Relaxed point defects in Ba5Sc6O14 (Cmc21)

Each is one defect in a periodic cell, named by the atoms that it adds and removes. Nearby atoms may have rearranged, and its site needn't be the most stable one. Unless it was free, the lattice is the bulk crystal's, which may come from another functional.

Na in place of one Sc atom (Ba20NaO56Sc23, charge +4), loosely relaxed in r2SCAN:
100
Lattice="0 -12.1874 0 12.9332 0 0 6.4666 -6.0937 11.6644" pbc="T T T"
Ba 6.457 -6.061 0.182
Ba 2.111 -8.024 0.328
Ba 4.754 -2.263 0.482
Ba 11.219 -8.148 0.612
Ba 8.217 -2.166 0.587
O 6.428 -12.2 1.163
O 13.085 -6.151 1.227
O 10.089 -12.563 1.535
O 2.9 -12.671 1.571
O 13.098 -9.945 1.645
O 6.492 -3.89 1.617
O 12.968 -1.9 1.801
O 9.27 -6.52 1.917
O 2.937 -3.479 1.934
O 3.76 -6.641 2.038
O 10.083 -3.387 2.044
O 6.524 -8.259 2.12
O 3.365 -9.663 2.191
O 9.658 -9.552 2.157
Sc 1.855 -1.921 2.526
Sc 11.152 -1.777 2.519
O 12.657 -10.626 2.776
Sc 8.391 -8.119 2.811
Sc 4.671 -8.242 2.87
Sc 6.45 -12.029 3.113
Sc 3.007 -11.478 3.122
Sc 9.931 -11.334 3.061
Sc 3.465 -4.979 3.136
Na 14.431 -8.895 3.154
Sc 13.022 -5.811 3.216
Sc 9.582 -4.966 3.153
Sc 6.532 -3.655 3.528
O 13.715 -10.997 3.628
O 6.521 -13.885 3.831
O 8.177 -11.408 3.957
O 4.751 -11.482 4.058
O 13.105 -7.558 4.05
O 11.291 -5.249 4.13
O 14.675 -5.061 4.149
O 10.872 -12.844 4.179
O 15.154 -13.153 4.264
O 4.868 -4.326 4.402
O 8.219 -4.27 4.444
O 8.595 -7.884 4.748
O 4.359 -8.012 4.788
Ba 8.543 -13.651 5.527
Ba 4.516 -13.766 5.602
Ba 11.095 -7.627 5.591
Ba 15.029 -7.256 5.86
Ba 6.564 -6.271 5.937
Ba 12.885 -12.328 6.009
Ba 8.201 -10.053 6.334
Ba 4.617 -10.121 6.427
Ba 10.936 -4.211 6.539
Ba 14.587 -3.943 6.545
O 6.426 -12.289 6.955
O 12.848 -6.05 7.123
O 6.431 -8.461 7.309
O 12.685 -14.552 7.366
O 10.272 -11.836 7.539
O 15.553 -11.816 7.686
O 12.893 -10.186 7.676
O 10.012 -8.793 7.747
O 9.211 -14.837 7.779
O 16.426 -14.815 7.814
O 9.125 -5.697 7.804
O 16.362 -5.672 7.823
O 15.795 -8.756 7.873
O 6.339 -4.369 7.905
Sc 11.104 -10.279 8.513
Sc 17.459 -16.353 8.618
Sc 8.147 -16.328 8.628
Sc 14.664 -10.25 8.577
Sc 9.827 -13.285 8.848
Sc 6.388 -12.384 8.926
Sc 9.479 -7.292 8.931
Sc 15.905 -13.295 8.989
Sc 16.229 -7.232 9.069
Sc 12.866 -6.265 9.085
Sc 6.375 -8.576 9.233
Sc 12.754 -14.67 9.337
O 6.325 -10.515 9.586
O 12.831 -16.593 9.766
O 8.144 -12.818 9.805
O 17.638 -12.942 9.929
O 11.159 -6.901 9.924
O 14.531 -6.884 10.021
O 8.025 -7.93 10.146
O 11.097 -13.987 10.243
O 14.407 -13.935 10.156
O 17.733 -7.845 10.215
O 10.881 -10.509 10.457
O 14.867 -10.455 10.524
O 8.32 -16.397 10.589
O 17.361 -16.43 10.58
Ba 8.377 -10.542 11.337
Ba 17.319 -10.656 11.409
Ba 6.414 -18.167 11.533
Ba 10.794 -16.905 11.529
Ba 14.895 -16.722 11.532

Na in place of one Sc atom (Ba20NaO56Sc23, charge +3, atomic moments summing to 0.9 μB), loosely relaxed in r2SCAN:
100
Lattice="0 -12.1874 0 12.9332 0 0 6.4666 -6.0937 11.6644" pbc="T T T"
Ba 6.451 -6.041 0.164
Ba 2.139 -8.006 0.317
Ba 4.741 -2.286 0.474
Ba 11.216 -8.14 0.589
Ba 8.217 -2.176 0.577
O 6.431 -12.229 1.169
O 13.119 -6.212 1.237
O 10.086 -12.558 1.543
O 2.91 -12.669 1.581
O 6.494 -3.887 1.618
O 13.087 -9.952 1.696
O 12.967 -1.869 1.787
O 9.273 -6.517 1.897
O 2.935 -3.48 1.939
O 3.788 -6.635 2.024
O 10.089 -3.392 2.046
O 6.54 -8.285 2.112
O 3.368 -9.678 2.199
O 9.687 -9.556 2.171
Sc 1.85 -1.916 2.526
Sc 11.155 -1.774 2.52
O 12.667 -10.572 2.845
Sc 8.405 -8.117 2.817
Sc 4.684 -8.245 2.863
Sc 6.453 -12.048 3.103
Sc 3.028 -11.486 3.133
Sc 9.917 -11.332 3.068
Na 14.472 -8.857 3.141
Sc 3.474 -4.986 3.13
Sc 9.594 -4.983 3.147
Sc 13.036 -5.87 3.211
Sc 6.543 -3.663 3.528
O 13.707 -10.955 3.672
O 6.533 -13.896 3.846
O 8.169 -11.411 3.958
O 4.761 -11.502 4.061
O 13.127 -7.59 4.094
O 11.301 -5.275 4.124
O 14.684 -5.085 4.139
O 10.878 -12.835 4.179
O 15.14 -13.144 4.257
O 4.874 -4.324 4.399
O 8.232 -4.279 4.444
O 8.6 -7.866 4.743
O 4.372 -8.029 4.774
Ba 8.54 -13.626 5.537
Ba 4.508 -13.776 5.596
Ba 11.114 -7.647 5.609
Ba 15.055 -7.265 5.85
Ba 6.565 -6.268 5.924
Ba 12.893 -12.326 6.038
Ba 8.214 -10.028 6.307
Ba 4.602 -10.116 6.41
Ba 10.913 -4.209 6.531
Ba 14.594 -3.943 6.522
O 6.425 -12.279 6.951
O 12.84 -6.025 7.134
O 6.427 -8.452 7.305
O 12.68 -14.563 7.36
O 10.275 -11.846 7.519
O 15.524 -11.822 7.669
O 12.881 -10.176 7.685
O 9.211 -14.831 7.777
O 16.41 -14.815 7.807
O 9.984 -8.785 7.763
O 9.114 -5.695 7.807
O 16.367 -5.675 7.812
O 15.806 -8.749 7.877
O 6.334 -4.353 7.903
Sc 11.084 -10.28 8.519
Sc 8.142 -16.32 8.634
Sc 17.451 -16.348 8.62
Sc 14.662 -10.243 8.578
Sc 9.828 -13.276 8.841
Sc 6.382 -12.372 8.916
Sc 9.461 -7.283 8.943
Sc 15.887 -13.293 8.975
Sc 16.232 -7.223 9.07
Sc 12.858 -6.262 9.089
Sc 6.368 -8.576 9.227
Sc 12.747 -14.678 9.331
O 6.324 -10.509 9.591
O 12.825 -16.594 9.784
O 8.139 -12.815 9.792
O 17.626 -12.936 9.905
O 11.148 -6.898 9.927
O 14.53 -6.877 10.017
O 14.398 -13.941 10.149
O 11.094 -13.991 10.236
O 8.002 -7.916 10.157
O 17.735 -7.839 10.22
O 10.861 -10.521 10.45
O 14.875 -10.457 10.513
O 8.309 -16.382 10.588
O 17.35 -16.438 10.569
Ba 17.303 -10.666 11.401
Ba 8.374 -10.552 11.351
Ba 6.396 -18.147 11.514
Ba 10.784 -16.914 11.549
Ba 14.892 -16.711 11.553
